Relaxed structures from a DFT study of the step HfCl4 → HfCl3* + Cl* on bare Mo(110)

They can include metastable forms, forms that only their symmetry keeps from distorting, and reference structures, such as a clean host or a free molecule. Many lattices were held, and may come from another functional. Learned potentials proposed many of the starting structures, and made any amorphous part.

A slab (4 Cl, 1 Hf and 64 Mo atoms), relaxed in r2SCAN+rVV10 with the first 32 atoms held:
69
Lattice="10.8912 0 0 -3.6304 10.2683 0 0 0 21" pbc="T T F"
Mo 0.908 1.284 4.75
Mo 3.63 1.284 4.75
Mo 6.353 1.284 4.75
Mo 9.076 1.284 4.75
Mo 0 3.851 4.75
Mo 2.723 3.851 4.75
Mo 5.446 3.851 4.75
Mo 8.168 3.851 4.75
Mo -0.908 6.418 4.75
Mo 1.815 6.418 4.75
Mo 4.538 6.418 4.75
Mo 7.261 6.418 4.75
Mo -1.815 8.985 4.75
Mo 0.908 8.985 4.75
Mo 3.63 8.985 4.75
Mo 6.353 8.985 4.75
Mo 0 0 6.973
Mo 2.723 0 6.973
Mo 5.446 0 6.973
Mo 8.168 0 6.973
Mo -0.908 2.567 6.973
Mo 1.815 2.567 6.973
Mo 4.538 2.567 6.973
Mo 7.261 2.567 6.973
Mo -1.815 5.134 6.973
Mo 0.908 5.134 6.973
Mo 3.63 5.134 6.973
Mo 6.353 5.134 6.973
Mo -2.723 7.701 6.973
Mo 0 7.701 6.973
Mo 2.723 7.701 6.973
Mo 5.446 7.701 6.973
Mo 0.89 1.295 9.209
Mo 3.614 1.273 9.188
Mo 6.337 1.295 9.213
Mo 9.096 1.281 9.172
Mo 2.73 3.842 9.211
Mo 5.452 3.849 9.22
Mo 0.001 3.852 9.198
Mo 8.173 3.851 9.215
Mo -0.911 6.424 9.203
Mo 1.807 6.402 9.205
Mo 4.549 6.422 9.217
Mo 7.265 6.43 9.185
Mo -1.827 8.996 9.212
Mo 0.908 8.985 9.205
Mo 3.614 8.967 9.165
Mo 6.354 8.982 9.196
Mo 2.738 0.009 11.308
Mo 1.87 2.571 11.315
Mo 0.926 5.153 11.303
Mo 3.566 5.19 11.335
Mo 9.061 5.168 11.31
Mo -2.719 7.689 11.307
Mo 0 7.713 11.32
Mo 2.739 7.728 11.326
Mo 5.447 7.684 11.331
Mo 4.523 10.249 11.3
Mo 1.811 10.264 11.325
Mo 10.86 0.001 11.439
Mo 7.335 2.472 11.373
Mo -0.906 2.607 11.417
Mo 4.52 2.59 11.366
Mo 6.337 5.136 11.359
Cl 6.009 3.454 13.267
Hf 8.97 0.924 13.748
Cl -0.946 3.142 13.936
Cl -3.473 9.959 14
Cl 7.38 0.393 15.372

A slab (4 Cl, 1 Hf and 64 Mo atoms), relaxed in rev-vdW-DF2 with the first 32 atoms held:
69
Lattice="10.8912 0 0 -3.6304 10.2683 0 0 0 21" pbc="T T F"
Mo 0.908 1.284 4.75
Mo 3.63 1.284 4.75
Mo 6.353 1.284 4.75
Mo 9.076 1.284 4.75
Mo 0 3.851 4.75
Mo 2.723 3.851 4.75
Mo 5.446 3.851 4.75
Mo 8.168 3.851 4.75
Mo -0.908 6.418 4.75
Mo 1.815 6.418 4.75
Mo 4.538 6.418 4.75
Mo 7.261 6.418 4.75
Mo -1.815 8.985 4.75
Mo 0.908 8.985 4.75
Mo 3.63 8.985 4.75
Mo 6.353 8.985 4.75
Mo 0 0 6.973
Mo 2.723 0 6.973
Mo 5.446 0 6.973
Mo 8.168 0 6.973
Mo -0.908 2.567 6.973
Mo 1.815 2.567 6.973
Mo 4.538 2.567 6.973
Mo 7.261 2.567 6.973
Mo -1.815 5.134 6.973
Mo 0.908 5.134 6.973
Mo 3.63 5.134 6.973
Mo 6.353 5.134 6.973
Mo -2.723 7.701 6.973
Mo 0 7.701 6.973
Mo 2.723 7.701 6.973
Mo 5.446 7.701 6.973
Mo 0.889 1.294 9.205
Mo 3.614 1.275 9.183
Mo 6.335 1.295 9.209
Mo 9.096 1.281 9.167
Mo 2.731 3.841 9.206
Mo 5.453 3.849 9.214
Mo 0.002 3.853 9.194
Mo 8.172 3.852 9.212
Mo -0.911 6.425 9.199
Mo 1.807 6.404 9.2
Mo 4.551 6.423 9.212
Mo 7.264 6.43 9.181
Mo -1.828 8.997 9.208
Mo 0.908 8.986 9.201
Mo 3.614 8.967 9.159
Mo 6.356 8.983 9.192
Mo 2.737 0.011 11.304
Mo 1.869 2.573 11.31
Mo -1.828 5.17 11.302
Mo 0.923 5.154 11.302
Mo 3.566 5.19 11.323
Mo 0.001 7.712 11.314
Mo 2.735 7.727 11.322
Mo 5.446 7.683 11.326
Mo 8.169 7.69 11.302
Mo 4.526 10.245 11.293
Mo 1.808 10.264 11.318
Mo 10.856 0.004 11.435
Mo 7.343 2.471 11.365
Mo -0.898 2.604 11.407
Mo 4.523 2.594 11.361
Mo 6.332 5.135 11.353
Cl 6.025 3.445 13.26
Hf 8.951 0.945 13.74
Cl -0.944 3.168 13.913
Cl -3.487 9.968 13.985
Cl 7.318 0.384 15.322

A slab (4 Cl, 1 Hf and 64 Mo atoms), relaxed in PBEsol with the first 32 atoms held:
69
Lattice="10.8912 0 0 -3.6304 10.2683 0 0 0 21" pbc="T T F"
Mo 0.908 1.284 4.75
Mo 3.63 1.284 4.75
Mo 6.353 1.284 4.75
Mo 9.076 1.284 4.75
Mo 0 3.851 4.75
Mo 2.723 3.851 4.75
Mo 5.446 3.851 4.75
Mo 8.168 3.851 4.75
Mo -0.908 6.418 4.75
Mo 1.815 6.418 4.75
Mo 4.538 6.418 4.75
Mo 7.261 6.418 4.75
Mo -1.815 8.985 4.75
Mo 0.908 8.985 4.75
Mo 3.63 8.985 4.75
Mo 6.353 8.985 4.75
Mo 0 0 6.973
Mo 2.723 0 6.973
Mo 5.446 0 6.973
Mo 8.168 0 6.973
Mo -0.908 2.567 6.973
Mo 1.815 2.567 6.973
Mo 4.538 2.567 6.973
Mo 7.261 2.567 6.973
Mo -1.815 5.134 6.973
Mo 0.908 5.134 6.973
Mo 3.63 5.134 6.973
Mo 6.353 5.134 6.973
Mo -2.723 7.701 6.973
Mo 0 7.701 6.973
Mo 2.723 7.701 6.973
Mo 5.446 7.701 6.973
Mo 9.095 1.28 9.142
Mo 3.614 8.966 9.136
Mo 0.889 1.295 9.181
Mo 3.613 1.273 9.158
Mo 6.335 1.294 9.185
Mo 2.731 3.841 9.182
Mo 5.454 3.848 9.188
Mo 0.002 3.854 9.17
Mo 8.173 3.852 9.188
Mo -0.911 6.425 9.175
Mo 1.807 6.403 9.176
Mo 4.551 6.423 9.188
Mo 7.265 6.431 9.156
Mo -1.829 8.998 9.186
Mo 0.908 8.987 9.177
Mo 6.354 8.982 9.167
Mo 2.737 0.012 11.249
Mo -1.826 5.172 11.249
Mo 0.924 5.155 11.247
Mo 8.167 7.688 11.248
Mo 4.524 10.245 11.241
Mo 7.346 2.47 11.32
Mo 1.872 2.576 11.256
Mo 4.525 2.596 11.305
Mo 6.33 5.131 11.298
Mo 3.565 5.19 11.27
Mo 0.001 7.711 11.257
Mo 2.734 7.724 11.267
Mo 5.444 7.683 11.272
Mo 1.808 10.262 11.263
Mo 10.854 0.002 11.381
Mo -0.9 2.607 11.357
Cl 6.017 3.445 13.163
Hf 8.972 0.957 13.668
Cl -0.889 3.145 13.826
Cl -3.484 9.977 13.887
Cl 7.419 0.435 15.323
